Relaxed structures from a DFT study of an O vacancy near the interface of amorphous Al2O3 on bixbyite In2O3(001)

They can include metastable forms and reference structures, such as a clean host or a free molecule. Learned potentials proposed many of the starting structures, and made any amorphous part.

A reaction's end (Al44H2In48O137), relaxed in r2SCAN:
231
Lattice="10.1571 0 0 0 10.1571 0 0 0 26.5713" pbc="T T T"
O 6.491 4.034 0.106
O 1.971 4.521 0.25
O 3.885 9.477 0.324
In 2.68 7.769 0.916
In 0.089 4.971 1.045
In 0.21 9.83 1.034
In 7.879 2.696 1.086
In 7.599 7.756 1.108
In 5.294 0.581 1.221
In 2.71 2.793 1.226
In 5.344 5.428 1.241
O 9.309 1.239 2.06
O 1.195 6.437 2.119
O 6.313 9.106 2.1
O 4.204 4.039 2.256
O 4.004 6.796 2.3
O 9.069 8.658 2.438
O 1.718 9.159 2.372
O 3.671 1.337 2.531
O 8.751 4.137 2.452
O 6.795 6.344 2.494
O 6.513 1.748 2.599
O 1.382 3.631 2.679
In 7.824 0.118 3.299
In 2.652 5.255 3.294
In 9.957 2.669 3.637
In 0.468 7.76 3.618
In 5.511 7.781 3.617
In 4.937 2.658 3.754
In 2.658 0.13 3.943
In 7.81 5.235 4.013
O 3.994 8.712 4.739
O 8.723 1.27 4.849
O 1.315 1.669 4.774
O 6.46 3.705 4.801
O 9.099 6.807 4.784
O 6.78 9.2 4.837
O 1.726 6.339 4.87
O 3.663 4.123 4.966
O 6.309 6.48 5.192
O 1.232 9.104 5.175
O 4.091 1.33 5.276
O 9.213 4.014 5.263
In 2.597 2.664 6.119
In 5.23 4.983 6.138
In 0.121 0.477 6.193
In 7.753 2.689 6.205
In 0.137 5.579 6.193
In 2.66 7.777 6.171
In 7.747 7.782 6.188
In 5.216 9.944 6.196
O 6.338 1.337 7.191
O 1.395 4.094 7.244
O 9.158 9.114 7.175
O 4.008 6.299 7.276
O 8.681 6.315 7.542
O 3.627 9.154 7.537
O 1.702 1.292 7.556
O 9.096 1.746 7.631
O 6.569 4.103 7.587
O 1.229 6.931 7.586
O 6.393 8.725 7.623
In 7.763 0.133 8.398
In 2.416 5.506 8.555
In 0.492 2.708 8.763
In 4.851 7.796 8.773
In 9.881 7.807 8.787
In 5.729 2.574 8.854
H 4.379 4.457 8.977
In 2.66 0.16 9.081
In 7.735 5.237 9.1
H 3.921 3.918 9.227
O 4.022 1.802 9.851
O 9.107 3.664 9.87
O 6.38 6.808 9.867
O 1.311 8.759 9.904
O 6.848 1.21 10.014
O 1.689 4.158 10.011
O 3.586 6.467 10.019
O 8.702 9.21 9.961
O 9.162 6.434 10.34
O 4.076 9.209 10.324
O 1.265 1.373 10.351
O 6.401 4.042 10.355
In 7.819 2.709 11.333
In 0.111 4.897 11.338
In 5.25 5.614 11.328
In 7.708 7.794 11.312
In 0.113 10.007 11.318
In 5.183 0.536 11.366
In 2.66 2.675 11.377
In 2.679 7.882 11.359
O 4.123 4.042 12.164
O 6.265 9.129 12.268
O 9.192 1.375 12.41
O 1.217 6.451 12.361
O 6.8 6.367 12.64
O 6.419 1.819 12.659
O 8.754 4.128 12.677
O 4.025 6.888 12.715
O 9.085 8.776 12.661
O 1.665 9.225 12.695
O 3.623 1.309 12.844
O 1.347 3.657 12.77
In 2.717 5.285 13.39
In 7.669 0.131 13.457
In 0.385 7.751 13.827
In 4.923 2.751 13.877
In 9.994 2.739 13.957
In 5.508 7.752 13.97
In 7.868 5.321 14.187
In 2.56 0.077 14.316
O 3.8 4.249 14.812
O 8.908 6.998 14.904
O 6.971 8.974 14.92
O 4.149 9.045 15.028
O 1.065 1.423 15.108
O 6.715 3.578 15.104
O 8.681 1.131 15.223
O 5.796 1.246 15.219
O 6.088 6.148 15.281
O 2.133 6.299 15.255
O 9.338 4.178 15.366
O 1.103 8.913 15.467
Al 7.249 2.005 15.801
Al 8 8.092 15.98
Al 4.779 0.14 16.111
Al 10.135 0.183 16.118
O 3.345 1.171 16.283
Al 6.033 4.744 16.284
Al 3.057 4.939 16.289
O 1.602 3.88 16.434
Al 1.917 2.099 16.748
Al 0.06 4.787 16.747
Al 1.685 7.322 16.676
O 9.138 9.073 16.953
O 4.628 4.09 17.122
O 0.127 6.519 17.219
O 7.472 4.877 17.407
O 7.064 7.603 17.377
O 0.629 1.088 17.551
O 7.305 2.063 17.565
O 2.869 6.136 17.641
O 5.582 9.894 17.598
O 1.474 8.518 18.034
O 9.771 3.943 18.337
Al 8.009 3.469 18.427
Al 7.595 6.32 18.418
Al 9.879 8.131 18.378
O 2.455 2.778 18.481
Al 4.175 3.2 18.565
Al 5.859 8.296 18.592
Al 6.521 0.811 18.724
O 4.149 8.004 18.996
Al 0.762 0.702 19.286
O 5.019 1.814 19.38
Al 1.101 3.586 19.371
Al 3.381 6.231 19.398
O 6.207 6.591 19.408
Al 2.604 8.72 19.368
O 8.907 6.949 19.46
O 6.824 9.405 19.612
O 9.752 9.529 19.627
O 6.933 3.908 19.725
O 4.292 4.568 19.657
O 2.465 0.274 19.771
O 7.728 1.447 20.037
O 0.309 2.188 20.18
O 1.89 4.865 20.28
O 2.107 7.316 20.295
Al 5.947 5.31 20.601
Al 8.243 9.83 20.667
Al 3.942 1.017 20.772
Al 6.495 2.564 20.915
O 4.294 6.264 21.216
Al 8.573 6.78 21.262
Al 3.692 4.247 21.422
O 3.11 2.48 21.51
Al 9.271 2.266 21.568
Al 1.665 6.165 21.642
O 5.546 1.219 21.729
O 7.314 5.674 21.736
O 5.451 3.942 21.787
O 7.905 8.368 21.798
O 3.747 9.495 21.766
O 9.173 0.537 22.02
O 10.057 6.112 22.003
O 7.766 2.947 22.102
Al 3.996 7.722 22.193
O 0.159 3.388 22.507
O 2.513 4.678 22.714
Al 1.84 2.856 22.814
O 1.5 0.972 22.928
O 2.403 7.357 22.854
Al 6.941 4.233 23.08
Al 2.941 10.154 23.192
Al 6.949 8.292 23.337
Al 0.017 0.075 23.392
Al 9.956 4.95 23.402
Al 5.74 1.185 23.473
O 5.225 7.743 23.485
O 0.114 8.567 23.932
O 6.91 10.02 23.967
O 4.116 0.921 24.112
O 6.171 2.731 24.153
O 8.432 4.663 24.166
O 6.124 5.391 24.155
O 7.954 7.365 24.421
Al 1.758 7.709 24.529
O 1.679 3.141 24.594
O 0.855 5.87 24.555
O 2.494 9.359 24.647
O 9.507 1.056 24.771
Al 4.838 6.364 24.878
Al 2.34 4.868 25.128
O 4.121 4.593 25.305
Al 7.488 5.788 25.255
Al 7.937 0.354 25.357
O 3.141 6.815 25.425
Al 9.454 7.763 25.372
Al 0.484 2.251 25.563
Al 5.278 3.276 25.562
Al 3.235 0.48 25.738
O 6.027 6.737 26.273
O 0.881 8.066 26.299
O 8.617 9.145 26.281
O 4.23 2.019 26.42
O 1.605 1.172 26.516
O 6.951 1.179 26.492
O 9.602 3.231 26.536
O 8.797 6.336 26.524

A reaction's end (Al44H2In48O137), relaxed in r2SCAN:
231
Lattice="10.1571 0 0 0 10.1571 0 0 0 26.5713" pbc="T T T"
O 6.502 4.018 0.115
O 1.97 4.512 0.246
O 3.891 9.458 0.325
In 2.689 7.751 0.925
In 0.222 9.817 1.048
In 7.89 2.682 1.106
In 0.097 4.953 1.062
In 7.612 7.745 1.125
In 5.299 0.562 1.224
In 2.713 2.782 1.212
In 5.36 5.42 1.244
O 9.33 1.228 2.082
O 1.208 6.424 2.131
O 6.321 9.089 2.114
O 4.211 4.022 2.219
O 4.018 6.779 2.313
O 1.73 9.143 2.389
O 3.662 1.325 2.5
O 8.763 4.12 2.478
O 6.812 6.325 2.509
O 9.085 8.643 2.456
O 6.52 1.728 2.603
O 1.386 3.622 2.674
In 7.84 0.11 3.311
In 2.667 5.237 3.301
In 0.489 7.743 3.644
In 5.537 7.754 3.644
In 4.935 2.655 3.731
In 9.991 2.66 3.677
In 2.683 0.109 3.951
In 7.834 5.223 4.047
O 1.364 1.672 4.811
O 6.469 3.676 4.79
O 9.132 6.792 4.811
O 4.01 8.663 4.751
O 6.809 9.176 4.838
O 8.748 1.266 4.856
O 3.682 4.133 4.9
O 1.738 6.328 4.879
O 4.126 1.249 5.166
O 6.35 6.443 5.207
O 1.256 9.089 5.196
O 9.232 4.013 5.289
In 0.146 0.476 6.213
In 2.708 2.618 6.179
In 7.757 2.685 6.231
In 5.244 4.926 6.154
In 0.198 5.554 6.246
In 2.676 7.744 6.213
In 7.773 7.772 6.209
In 5.24 9.945 6.194
O 6.338 1.351 7.173
H 4.223 2.952 7.181
O 1.415 4.037 7.228
O 4.095 6.357 7.195
O 9.177 9.114 7.182
O 6.687 4.137 7.546
O 8.735 6.328 7.549
O 3.633 9.18 7.53
O 1.688 1.252 7.571
O 9.111 1.74 7.627
O 6.405 8.734 7.61
O 1.337 6.81 7.67
In 7.728 0.186 8.405
In 2.684 5.287 8.554
In 0.496 2.712 8.761
In 5.494 2.769 8.806
In 4.849 7.814 8.761
In 9.934 7.789 8.774
H 4.196 4.265 8.972
In 2.655 0.163 9.101
In 7.742 5.253 9.094
O 9.096 3.675 9.839
O 6.392 6.837 9.829
O 6.747 1.322 9.926
O 3.964 1.75 9.91
O 1.298 8.782 9.898
O 8.688 9.232 9.933
O 1.639 4.154 10.027
O 3.589 6.529 10.014
O 9.163 6.457 10.334
O 4.075 9.204 10.318
O 1.228 1.381 10.35
O 6.414 4.093 10.352
In 5.176 0.565 11.325
In 7.781 2.721 11.278
In 0.099 4.905 11.322
In 5.213 5.621 11.259
In 7.695 7.809 11.284
In 2.666 7.891 11.349
In 0.087 10.02 11.302
In 2.65 2.704 11.351
O 4.114 4.055 12.16
O 6.258 9.154 12.233
O 9.158 1.388 12.381
O 1.206 6.458 12.355
O 6.406 1.831 12.637
O 8.738 4.131 12.648
O 6.773 6.382 12.606
O 9.069 8.786 12.642
O 4.006 6.894 12.706
O 1.647 9.235 12.678
O 3.606 1.325 12.842
O 1.34 3.665 12.773
In 7.646 0.146 13.437
In 2.711 5.291 13.383
In 0.371 7.763 13.807
In 9.976 2.743 13.931
In 4.909 2.758 13.855
In 5.499 7.755 13.937
In 7.85 5.328 14.15
In 2.555 0.087 14.295
O 3.807 4.262 14.81
O 8.898 6.998 14.88
O 6.96 8.975 14.895
O 4.143 9.05 15.007
O 1.051 1.425 15.091
O 6.706 3.582 15.085
O 8.669 1.135 15.204
O 5.79 1.25 15.203
O 9.326 4.182 15.345
O 6.093 6.159 15.264
O 2.126 6.296 15.251
O 1.095 8.914 15.452
Al 7.24 2.012 15.786
Al 7.985 8.088 15.957
Al 4.773 0.142 16.093
Al 10.125 0.185 16.099
O 3.337 1.172 16.272
Al 6.022 4.748 16.261
Al 3.049 4.941 16.282
O 1.594 3.88 16.423
Al 1.908 2.099 16.73
Al 0.05 4.788 16.725
Al 1.673 7.323 16.663
O 9.126 9.073 16.933
O 4.626 4.095 17.119
O 0.113 6.52 17.204
O 7.46 4.878 17.394
O 7.058 7.606 17.366
O 0.622 1.086 17.537
O 7.299 2.063 17.553
O 2.859 6.134 17.638
O 5.575 9.896 17.585
O 1.464 8.516 18.025
O 9.763 3.945 18.323
Al 8 3.473 18.411
Al 7.587 6.32 18.404
Al 9.866 8.132 18.359
O 2.448 2.777 18.471
Al 4.169 3.199 18.555
Al 5.853 8.298 18.579
Al 6.516 0.811 18.712
O 4.143 8.003 18.987
Al 0.757 0.701 19.271
O 5.015 1.813 19.376
Al 1.094 3.586 19.358
Al 3.386 6.232 19.388
O 6.201 6.588 19.4
Al 2.595 8.715 19.357
O 8.899 6.948 19.45
O 6.817 9.403 19.602
O 9.744 9.529 19.614
O 6.932 3.906 19.719
O 4.286 4.564 19.654
O 2.459 0.268 19.767
O 7.723 1.442 20.032
O 0.304 2.187 20.169
O 1.884 4.853 20.286
O 2.106 7.31 20.289
Al 5.945 5.306 20.594
Al 8.238 9.828 20.658
Al 3.94 1.011 20.766
Al 6.493 2.56 20.908
O 4.294 6.262 21.213
Al 8.57 6.777 21.252
Al 3.687 4.241 21.417
O 3.108 2.472 21.511
Al 9.27 2.262 21.559
Al 1.664 6.162 21.634
O 5.546 1.215 21.726
O 7.311 5.672 21.734
O 5.449 3.938 21.784
O 7.904 8.364 21.796
O 3.747 9.489 21.764
O 9.172 0.532 22.015
O 10.055 6.11 21.999
O 7.765 2.944 22.097
Al 3.999 7.716 22.192
O 0.158 3.381 22.504
O 2.515 4.671 22.72
Al 1.839 2.848 22.813
O 1.499 0.964 22.933
O 2.404 7.349 22.852
Al 6.942 4.229 23.076
Al 2.942 10.147 23.191
Al 6.953 8.283 23.338
Al 0.013 0.069 23.39
Al 9.959 4.947 23.397
Al 5.743 1.178 23.47
O 5.228 7.733 23.487
O 0.117 8.564 23.943
O 6.912 10.011 23.973
O 4.121 0.91 24.111
O 6.176 2.722 24.155
O 8.437 4.657 24.165
O 6.13 5.382 24.163
O 7.959 7.361 24.43
Al 1.764 7.7 24.529
O 1.676 3.132 24.596
O 0.858 5.868 24.556
O 2.501 9.347 24.646
O 9.505 1.046 24.774
Al 4.843 6.356 24.882
Al 2.342 4.858 25.122
O 4.126 4.583 25.313
Al 7.498 5.78 25.257
Al 7.94 0.342 25.364
O 3.146 6.807 25.431
Al 9.461 7.756 25.381
Al 0.483 2.239 25.565
Al 5.287 3.266 25.566
Al 3.243 0.465 25.736
O 6.035 6.728 26.281
O 0.889 8.061 26.313
O 8.625 9.136 26.296
O 4.238 2.002 26.414
O 1.607 1.158 26.518
O 6.961 1.165 26.507
O 9.606 3.215 26.55
O 8.804 6.326 26.535

A reaction's end (Al44H2In48O137), relaxed in r2SCAN:
231
Lattice="10.1571 0 0 0 10.1571 0 0 0 26.5713" pbc="T T T"
O 6.472 4.031 0.108
O 1.963 4.517 0.249
O 3.876 9.482 0.322
In 2.672 7.769 0.907
In 0.078 4.981 1.028
In 0.199 9.831 1.027
In 7.866 2.7 1.073
In 7.589 7.76 1.099
In 5.285 0.587 1.217
In 2.7 2.793 1.235
In 5.334 5.429 1.241
O 9.29 1.242 2.046
O 1.186 6.437 2.11
O 6.305 9.112 2.092
O 4.193 4.044 2.273
O 3.995 6.8 2.297
O 8.741 4.145 2.435
O 9.059 8.661 2.431
O 1.708 9.156 2.362
O 3.667 1.337 2.538
O 6.786 6.349 2.486
O 6.501 1.757 2.595
O 1.381 3.63 2.696
In 7.812 0.122 3.292
In 2.644 5.263 3.287
In 9.923 2.673 3.613
In 0.46 7.761 3.608
In 5.503 7.795 3.608
In 4.93 2.656 3.763
In 2.653 0.112 3.932
In 7.811 5.246 4.001
O 1.268 1.627 4.716
O 3.988 8.721 4.74
O 8.699 1.276 4.848
O 6.453 3.715 4.799
O 9.096 6.814 4.777
O 6.763 9.221 4.837
O 1.723 6.336 4.862
O 3.663 4.123 5.001
O 6.316 6.501 5.175
O 1.226 9.093 5.176
O 4.053 1.353 5.295
O 9.204 4.017 5.253
In 2.495 2.681 6.021
In 5.256 5.01 6.123
In 0.105 0.466 6.181
In 7.743 2.692 6.207
In 0.128 5.585 6.189
In 2.655 7.769 6.17
In 7.747 7.798 6.179
In 5.202 9.964 6.202
O 6.316 1.357 7.218
O 1.37 4.094 7.214
O 9.16 9.112 7.176
O 4.016 6.283 7.27
O 1.724 1.319 7.528
O 8.679 6.32 7.531
O 3.625 9.143 7.536
O 9.093 1.738 7.623
O 6.558 4.114 7.588
O 1.242 6.909 7.592
O 6.391 8.735 7.616
H 3.859 3.643 7.93
In 7.76 0.128 8.404
H 3.577 3.162 8.447
In 2.446 5.485 8.552
In 0.487 2.701 8.75
In 4.864 7.786 8.769
In 9.893 7.801 8.783
In 5.776 2.604 8.905
In 2.663 0.151 9.068
In 7.742 5.25 9.096
O 4.047 1.803 9.848
O 9.111 3.662 9.865
O 6.399 6.817 9.865
O 1.326 8.751 9.896
O 6.871 1.203 10.033
O 1.71 4.136 9.984
O 3.616 6.429 10.011
O 8.717 9.206 9.959
O 1.282 1.367 10.333
O 9.177 6.429 10.335
O 4.084 9.202 10.316
O 6.409 4.051 10.362
In 7.84 2.705 11.348
In 0.128 4.892 11.326
In 5.254 5.611 11.319
In 7.722 7.791 11.313
In 2.689 7.87 11.349
In 0.127 10.004 11.314
In 5.192 0.523 11.371
In 2.683 2.678 11.363
O 4.139 4.035 12.17
O 6.276 9.122 12.27
O 9.213 1.373 12.413
O 1.229 6.445 12.353
O 6.806 6.361 12.636
O 6.431 1.814 12.661
O 8.77 4.13 12.675
O 4.031 6.886 12.709
O 9.097 8.774 12.661
O 1.676 9.217 12.688
O 3.634 1.303 12.833
O 1.36 3.653 12.753
In 2.727 5.282 13.387
In 7.683 0.126 13.457
In 0.396 7.744 13.824
In 4.93 2.749 13.875
In 10.011 2.742 13.956
In 5.515 7.75 13.966
In 7.874 5.32 14.184
In 2.566 0.073 14.309
O 3.804 4.247 14.813
O 8.914 6.996 14.902
O 6.976 8.973 14.919
O 4.155 9.044 15.024
O 1.073 1.421 15.105
O 6.722 3.577 15.101
O 8.688 1.129 15.223
O 5.801 1.247 15.219
O 6.093 6.148 15.279
O 2.134 6.298 15.251
O 9.345 4.176 15.364
O 1.109 8.911 15.464
Al 7.256 2.004 15.798
Al 8.005 8.089 15.977
Al 4.783 0.14 16.107
Al 10.14 0.181 16.115
O 3.35 1.171 16.282
Al 6.037 4.742 16.28
Al 3.061 4.939 16.288
O 1.606 3.88 16.434
Al 1.922 2.098 16.746
Al 0.064 4.787 16.746
Al 1.688 7.323 16.672
O 9.142 9.071 16.95
O 4.632 4.09 17.121
O 0.131 6.518 17.219
O 7.475 4.877 17.404
O 7.067 7.605 17.375
O 0.632 1.088 17.548
O 7.309 2.062 17.563
O 2.875 6.139 17.637
O 5.584 9.895 17.596
O 1.475 8.519 18.032
O 9.772 3.943 18.336
Al 8.01 3.47 18.424
Al 7.593 6.319 18.415
Al 9.88 8.128 18.375
O 2.457 2.777 18.481
Al 4.176 3.2 18.562
Al 5.861 8.299 18.588
Al 6.523 0.812 18.721
O 4.15 8.009 18.995
Al 0.761 0.701 19.282
O 5.021 1.816 19.379
Al 1.101 3.583 19.37
Al 3.392 6.238 19.393
O 6.203 6.59 19.403
Al 2.603 8.721 19.366
O 8.905 6.948 19.458
O 6.825 9.406 19.608
O 9.752 9.527 19.625
O 6.932 3.908 19.722
O 4.29 4.57 19.653
O 2.463 0.274 19.768
O 7.728 1.448 20.037
O 0.306 2.186 20.177
O 1.889 4.858 20.285
O 2.107 7.313 20.29
Al 5.944 5.309 20.597
Al 8.243 9.83 20.664
Al 3.938 1.017 20.768
Al 6.49 2.564 20.911
O 4.293 6.267 21.212
Al 8.569 6.78 21.259
Al 3.683 4.247 21.416
O 3.105 2.48 21.506
Al 9.264 2.266 21.562
Al 1.662 6.163 21.637
O 5.541 1.22 21.726
O 7.31 5.674 21.732
O 5.446 3.942 21.782
O 7.901 8.368 21.794
O 3.742 9.496 21.764
O 9.169 0.537 22.017
O 10.053 6.112 21.999
O 7.759 2.946 22.101
Al 3.99 7.723 22.189
O 0.152 3.387 22.503
O 2.51 4.677 22.715
Al 1.834 2.856 22.81
O 1.495 0.973 22.924
O 2.397 7.356 22.85
Al 6.933 4.233 23.076
Al 2.936 10.156 23.19
Al 6.941 8.295 23.329
Al 0.013 0.076 23.389
Al 9.949 4.949 23.397
Al 5.733 1.187 23.47
O 5.219 7.746 23.481
O 0.108 8.568 23.925
O 6.903 10.023 23.961
O 4.11 0.924 24.112
O 6.115 5.393 24.149
O 6.162 2.733 24.151
O 8.424 4.665 24.161
O 7.947 7.37 24.413
Al 1.751 7.709 24.524
O 1.673 3.139 24.591
O 0.849 5.867 24.552
O 2.486 9.36 24.644
O 9.501 1.056 24.767
Al 4.829 6.365 24.875
Al 2.331 4.864 25.124
Al 7.481 5.795 25.244
O 4.112 4.595 25.302
Al 7.929 0.357 25.351
O 3.134 6.818 25.423
Al 9.446 7.767 25.364
Al 0.477 2.252 25.56
Al 5.265 3.277 25.559
Al 3.224 0.483 25.736
O 6.019 6.737 26.268
O 0.872 8.065 26.292
O 8.608 9.147 26.273
O 4.216 2.023 26.422
O 1.596 1.173 26.517
O 6.939 1.18 26.483
O 9.593 3.234 26.529
O 8.788 6.34 26.514

A reaction's end (Al44H2In48O137), relaxed in r2SCAN:
231
Lattice="10.1571 0 0 0 10.1571 0 0 0 26.5713" pbc="T T T"
O 6.568 3.991 0.122
O 1.965 4.513 0.188
O 3.879 9.394 0.309
In 2.659 7.697 0.902
In 0.102 4.923 1.019
In 7.891 2.648 1.134
In 7.601 7.697 1.125
In 0.214 9.774 1.06
In 5.274 0.514 1.23
In 2.716 2.781 1.169
In 5.313 5.372 1.174
O 9.321 1.191 2.092
O 1.19 6.39 2.122
O 6.313 9.053 2.111
O 4.207 3.985 2.215
O 3.999 6.74 2.28
O 1.723 9.096 2.389
O 3.645 1.299 2.487
O 8.778 4.101 2.478
O 6.776 6.274 2.486
O 9.073 8.604 2.454
O 6.507 1.687 2.608
O 1.389 3.591 2.644
In 7.832 0.078 3.313
In 2.658 5.206 3.286
In 0.485 7.711 3.641
In 5.519 7.711 3.623
In 4.925 2.628 3.722
In 9.994 2.644 3.668
In 2.674 0.086 3.938
In 7.823 5.2 4.028
O 4.005 8.637 4.737
O 1.359 1.655 4.807
O 6.462 3.653 4.784
O 9.123 6.768 4.808
O 6.799 9.147 4.831
O 8.744 1.246 4.854
O 3.674 4.113 4.896
O 1.735 6.304 4.872
O 4.115 1.227 5.16
O 6.345 6.422 5.197
O 1.25 9.07 5.193
O 9.229 3.995 5.285
In 5.239 4.907 6.143
In 0.142 0.461 6.207
In 2.704 2.602 6.173
In 7.754 2.669 6.221
In 0.192 5.536 6.241
In 2.673 7.727 6.203
In 7.767 7.754 6.2
In 5.238 9.926 6.179
O 6.333 1.337 7.164
H 4.22 2.94 7.178
O 1.415 4.026 7.229
O 4.094 6.344 7.191
O 9.17 9.102 7.177
O 6.686 4.128 7.543
O 8.734 6.32 7.548
O 3.63 9.168 7.523
O 1.684 1.242 7.568
O 9.109 1.732 7.627
O 6.403 8.721 7.605
O 1.335 6.798 7.665
In 7.723 0.178 8.396
In 2.685 5.282 8.551
In 0.493 2.708 8.755
In 5.494 2.766 8.797
In 4.847 7.807 8.752
In 9.934 7.785 8.766
H 4.193 4.258 8.974
In 2.658 0.161 9.092
In 7.739 5.252 9.089
O 9.1 3.681 9.841
O 6.393 6.84 9.831
O 6.751 1.326 9.918
O 3.964 1.754 9.911
O 1.298 8.782 9.892
O 8.689 9.234 9.93
O 1.637 4.157 10.03
O 3.59 6.527 10.015
O 1.231 1.385 10.347
O 9.164 6.46 10.334
O 4.077 9.207 10.311
O 6.413 4.098 10.354
In 5.179 0.572 11.314
In 2.648 2.714 11.347
In 7.789 2.73 11.271
In 0.104 4.916 11.323
In 5.219 5.632 11.261
In 7.699 7.814 11.282
In 2.667 7.898 11.342
In 0.088 10.025 11.293
O 4.111 4.072 12.166
O 6.261 9.165 12.226
O 9.169 1.402 12.378
O 1.21 6.469 12.358
O 6.41 1.844 12.62
O 6.779 6.393 12.614
O 9.072 8.793 12.643
O 8.749 4.143 12.661
O 4.009 6.912 12.71
O 1.651 9.25 12.67
O 3.606 1.351 12.846
O 1.355 3.681 12.787
In 7.654 0.165 13.42
In 2.716 5.309 13.396
In 4.921 2.795 13.829
In 0.381 7.779 13.808
In 9.979 2.767 13.939
In 5.496 7.779 13.934
In 7.869 5.348 14.163
In 2.539 0.122 14.285
O 3.881 4.341 14.828
O 8.917 7.013 14.9
O 6.96 9 14.876
O 4.138 9.103 15.006
O 1.057 1.466 15.113
O 6.723 3.613 15.065
O 8.672 1.157 15.195
O 5.79 1.305 15.177
O 6.112 6.196 15.277
O 2.115 6.324 15.253
O 9.354 4.201 15.378
O 1.096 8.954 15.44
Al 7.25 2.044 15.776
Al 7.978 8.113 15.936
Al 4.76 0.219 16.065
Al 10.126 0.215 16.104
Al 5.998 4.756 16.236
O 3.333 1.229 16.312
Al 3.09 4.995 16.296
O 1.637 3.935 16.456
Al 1.714 7.371 16.663
Al 1.897 2.144 16.769
Al 0.08 4.816 16.761
O 9.114 9.092 16.918
O 4.632 4.106 17.157
O 0.176 6.545 17.248
O 7.034 7.651 17.346
O 7.457 4.897 17.369
O 7.325 2.111 17.541
O 5.635 9.997 17.514
O 0.596 1.125 17.552
O 3.033 6.262 17.596
O 1.435 8.587 17.99
Al 9.837 8.136 18.33
Al 8.013 3.518 18.412
O 9.784 3.993 18.378
Al 7.453 6.328 18.379
O 2.41 2.822 18.529
Al 5.859 8.443 18.467
Al 4.137 3.229 18.595
Al 6.527 0.878 18.697
O 4.18 8.229 18.944
O 5.935 6.503 19.225
Al 0.721 0.715 19.285
Al 3.794 6.42 19.297
Al 2.571 8.763 19.302
O 4.997 1.828 19.375
O 8.765 6.971 19.416
Al 1.083 3.595 19.478
O 6.82 9.431 19.562
O 9.724 9.518 19.622
O 6.899 3.928 19.697
O 4.195 4.583 19.709
O 2.417 0.287 19.78
O 7.697 1.459 20.018
O 2.183 7.254 20.109
O 0.263 2.182 20.207
O 1.812 4.72 20.634
Al 5.895 5.285 20.597
Al 8.209 9.867 20.653
Al 3.934 1.007 20.767
Al 6.494 2.57 20.906
O 4.376 6.351 21.191
Al 8.498 6.825 21.226
Al 1.551 6.313 21.445
O 3.092 2.425 21.527
Al 3.621 4.216 21.493
Al 9.314 2.285 21.644
O 5.555 1.208 21.724
O 7.253 5.719 21.678
O 5.438 3.927 21.776
O 7.848 8.403 21.785
O 3.733 9.478 21.758
O 9.994 6.167 21.94
O 9.142 0.545 22.031
O 7.785 2.988 22.073
Al 4.001 7.721 22.216
O 0.22 3.39 22.581
O 2.356 7.298 22.742
O 1.469 0.927 22.935
Al 1.903 2.797 22.923
Al 6.905 4.22 23.073
O 2.811 4.459 23.075
Al 2.92 10.134 23.177
Al 6.925 8.295 23.346
Al 10.144 0.039 23.394
Al 9.943 4.976 23.359
Al 5.715 1.169 23.472
O 5.208 7.749 23.52
O 0.105 8.529 23.919
O 6.886 10.011 23.985
O 4.09 0.896 24.104
O 6.161 2.716 24.149
O 8.416 4.679 24.116
O 6.102 5.382 24.141
O 7.946 7.361 24.41
O 0.877 5.83 24.486
Al 1.745 7.625 24.473
O 2.508 9.274 24.603
O 1.706 2.989 24.694
O 9.48 1.004 24.781
Al 4.852 6.355 24.9
Al 2.426 4.771 25.023
Al 7.487 5.776 25.238
O 3.142 6.754 25.335
Al 7.915 0.319 25.381
Al 9.447 7.746 25.375
Al 0.464 2.163 25.604
Al 5.335 3.207 25.623
O 4.221 4.585 25.558
Al 3.22 0.403 25.73
O 6.058 6.728 26.271
O 0.885 8.016 26.285
O 8.611 9.112 26.302
O 4.238 1.941 26.414
O 1.584 1.065 26.543
O 6.93 1.156 26.506
O 8.806 6.305 26.505
O 9.593 3.166 26.558
